Relaxed surfaces of Pt4AlLi3 (Im-3m)

Miller indices refer to the conventional cell with roughly a = 6.0 Å. A slab's termination, or an adsorbate's site, needn't be the most stable one. Unless it was free, the lattice is the bulk crystal's, which may come from another functional.

A (110) slab (3 Al, 9 Li and 12 Pt atoms), relaxed in r2SCAN with the first 8 atoms held:
24
Lattice="5.1167 0 0 -1.7056 4.8241 0 0 0 24.6644" pbc="T T F"
Al 0 0 11.288
Pt 2.558 0 11.288
Pt -0.853 2.412 11.288
Li 1.706 2.412 11.288
Pt 0.853 1.206 13.377
Li 3.411 1.206 13.377
Li 0 3.618 13.377
Pt 2.558 3.618 13.377
Li 0 0 6.65
Al 1.706 2.412 7.11
Pt 2.558 0 7.214
Pt -0.853 2.412 7.214
Pt 0.838 1.186 9.19
Li 3.398 1.215 9.233
Li 0.013 3.609 9.233
Pt 2.573 3.638 9.19
Li 0 0 15.379
Pt 2.558 0 15.488
Pt -0.853 2.412 15.488
Al 1.706 2.412 15.463
Pt 0.802 1.134 17.404
Pt 2.609 3.69 17.404
Li 3.334 1.26 17.858
Li 0.077 3.564 17.858

A (211) slab (5 Al, 15 Li and 20 Pt atoms), relaxed in r2SCAN:
40
Lattice="5.1167 0 0 0 8.3555 0 0 0 26.2802" pbc="T T F"
Li 4.84 1.994 6.837
Pt 2.297 2.04 7.444
Li 3.293 4.432 7.96
Al 3.305 8.306 8.323
Pt 0.7 0.018 8.361
Pt 0.7 4.08 8.385
Li 1.714 6.255 9.36
Pt 4.296 6.284 9.422
Pt 4.147 2.11 9.513
Li 1.583 2.065 9.688
Li 5.089 0.013 10.739
Pt 2.575 4.232 10.671
Al 5.104 4.176 10.733
Pt 2.549 8.318 10.741
Li 3.381 2.101 11.898
Pt 0.886 6.253 11.909
Li 3.448 6.258 11.909
Pt 0.814 2.096 11.988
Li 1.706 4.192 13.14
Pt 4.264 4.181 13.14
Al 1.706 8.336 13.14
Pt 4.264 8.341 13.14
Pt 2.597 2.096 14.293
Li 0.03 2.101 14.382
Pt 2.525 6.253 14.371
Li 5.08 6.258 14.372
Li 3.439 0.013 15.541
Al 3.424 4.176 15.547
Pt 0.862 8.318 15.539
Pt 0.836 4.232 15.609
Li 1.828 2.065 16.592
Pt 4.38 2.11 16.767
Li 1.697 6.255 16.92
Pt 4.232 6.284 16.858
Pt 2.712 0.018 17.92
Pt 2.711 4.08 17.896
Al 0.106 8.306 17.958
Li 0.119 4.432 18.32
Pt 1.114 2.04 18.837
Li 3.688 1.994 19.443

A (310) slab (6 Al, 18 Li and 24 Pt atoms), relaxed in r2SCAN with the first 16 atoms held:
48
Lattice="5.9083 0 0 -2.9541 9.3418 0 0 0 24.496" pbc="T T F"
Pt 1.477 0 10.847
Pt 4.431 0 10.847
Li 0 4.671 10.847
Li 2.954 4.671 10.847
Pt 1.477 2.803 11.781
Pt 4.431 2.803 11.781
Li 0 7.473 11.781
Al 2.954 7.473 11.781
Li 0 0.934 12.715
Li 2.954 0.934 12.715
Pt -1.477 5.605 12.715
Pt 1.477 5.605 12.715
Al 0 3.737 13.649
Li 2.954 3.737 13.649
Pt -1.477 8.408 13.649
Pt 1.477 8.408 13.649
Li 0 2.837 6.969
Li 2.954 2.758 6.982
Pt -1.464 7.649 7.265
Pt 1.464 7.649 7.265
Li 2.954 5.648 7.787
Pt 1.449 1.001 8.024
Pt 4.459 1.001 8.024
Al 0 5.753 8.009
Pt 1.455 3.824 8.854
Pt 4.454 3.824 8.854
Li 0 8.473 9.038
Li 2.954 8.473 9.036
Al 2.954 1.922 9.819
Li 0 1.921 9.873
Pt -1.502 6.534 9.906
Pt 1.502 6.534 9.906
Li 0 6.516 14.61
Li 2.954 6.526 14.62
Pt 1.465 1.911 14.669
Pt 4.443 1.911 14.669
Al 0 9.33 15.469
Li 2.954 9.255 15.458
Pt -1.441 4.612 15.598
Pt 1.441 4.612 15.598
Pt -1.427 7.369 16.527
Pt 1.427 7.369 16.527
Li 0 2.702 16.695
Li 2.954 2.721 16.731
Al 2.954 5.644 17.199
Pt 1.447 0.618 17.291
Pt 4.462 0.618 17.291
Li 0 5.561 17.644

A (100) slab (4 Al, 12 Li and 16 Pt atoms), relaxed in r2SCAN with the first 16 atoms held:
32
Lattice="5.9083 0 0 0 5.9083 0 0 0 24.5595" pbc="T T F"
Li 0 0 10.064
Li 2.954 0 10.064
Li 0 2.954 10.064
Al 2.954 2.954 10.064
Pt 1.477 1.477 11.541
Pt 4.431 1.477 11.541
Pt 1.477 4.431 11.541
Pt 4.431 4.431 11.541
Al 0 0 13.018
Li 2.954 0 13.018
Li 0 2.954 13.018
Li 2.954 2.954 13.018
Pt 1.477 1.477 14.495
Pt 4.431 1.477 14.495
Pt 1.477 4.431 14.495
Pt 4.431 4.431 14.495
Li 2.954 0 7.016
Li 0 2.954 7.016
Li 2.954 2.954 6.987
Al 0 0 7.336
Pt 1.501 1.501 8.529
Pt 4.408 1.501 8.529
Pt 1.501 4.408 8.529
Pt 4.408 4.408 8.529
Li 0 0 15.946
Li 2.954 0 15.988
Li 0 2.954 15.988
Al 2.954 2.954 16.078
Pt 1.452 1.452 17.374
Pt 4.456 1.452 17.374
Pt 1.452 4.456 17.374
Pt 4.456 4.456 17.374
